Relaxed point defects in Ba7SrTi8O24 (I4mm)

Each is one defect in a periodic cell, named by the atoms that it adds and removes. Nearby atoms may have rearranged, and its site needn't be the most stable one. Unless it was free, the lattice is the bulk crystal's, which may come from another functional.

Cl in place of one O atom (Ba14ClO47Sr2Ti16, charge +1), loosely relaxed in r2SCAN:
80
Lattice="3.9639 -3.9639 8.1763 -3.9639 3.9639 8.1763 -7.9278 -7.9278 0" pbc="T T T"
Ti -5.905 -5.9 2.035
Ti -1.936 -1.933 2.072
O -2.033 -2.028 3.927
Ba -7.924 -7.928 4.017
Ba -4.007 -7.85 4.008
O -5.934 -5.928 3.983
Ba -7.861 -3.995 4.007
Sr -3.909 -3.908 4.037
O -5.953 -7.965 5.989
O -7.958 -5.955 5.985
Ti -5.887 -5.879 5.957
O -3.994 -5.946 5.966
O -5.946 -3.999 5.97
O -2.028 -4.006 5.96
O -4.005 -2.032 5.957
O -0.04 -2.014 5.972
O -2.013 -0.038 5.976
Ti -5.864 -9.878 6.135
Ti -9.891 -5.866 6.137
Ti -1.941 -5.888 6.118
Ti -5.887 -1.932 6.118
Ti -1.926 -1.929 6.097
O -5.943 -5.937 7.963
O -1.983 -5.943 7.976
O -5.94 -1.982 7.977
O -1.992 -1.986 7.979
O 1.96 -2.006 7.993
Ba -0.014 -0.016 8.048
O -2.004 1.961 7.992
Ba -3.951 -7.917 8.092
Ba -7.925 -3.937 8.09
Ba -3.916 -3.918 8.062
Ba 0.021 -3.933 8.116
Ba -3.94 0.031 8.115
Ba 3.951 -3.976 8.174
Ti -5.885 -5.884 9.793
O -5.969 -7.949 9.987
O -7.951 -5.966 9.983
O -4.012 -5.964 10.042
O -5.959 -4.014 10.045
O -3.981 -9.916 10.14
O -1.984 -7.953 10.138
O -0.037 -5.985 10.116
O -9.917 -3.985 10.143
O -1.995 -3.989 10.095
O 1.953 -4.001 10.137
O -7.95 -1.989 10.134
O -3.985 -1.993 10.091
O -0.023 -1.98 10.104
O -5.983 -0.038 10.12
O -1.976 -0.026 10.11
O -3.999 1.95 10.131
Ti -5.944 -9.808 10.23
Ti -9.815 -5.938 10.235
Ti -1.925 -5.914 10.229
Ti -5.921 -1.922 10.227
Ti -1.951 -1.947 10.207
O -6.003 -9.815 12.09
Cl -6.106 -6.106 12.143
O -9.814 -6.004 12.093
O -1.992 -5.965 12.083
O -5.962 -1.992 12.082
O -1.981 -1.976 12.073
Ba -3.922 -3.927 12.186
Ba 0.012 -3.946 12.201
Ba -3.951 0.023 12.203
Sr -0.158 -0.156 12.261
O -0.037 -1.981 14.147
O -4.021 -5.968 14.229
O -5.97 -4.023 14.235
O -2 -3.994 14.174
O -3.989 -2.006 14.17
O -1.982 -0.043 14.154
O -5.986 -7.946 14.286
O -7.945 -5.993 14.283
Ti -1.95 -1.941 14.323
Ti -5.892 -5.897 14.516
O -1.99 -1.985 16.181
O -5.945 -5.941 16.345
Ba -3.928 -3.931 16.315
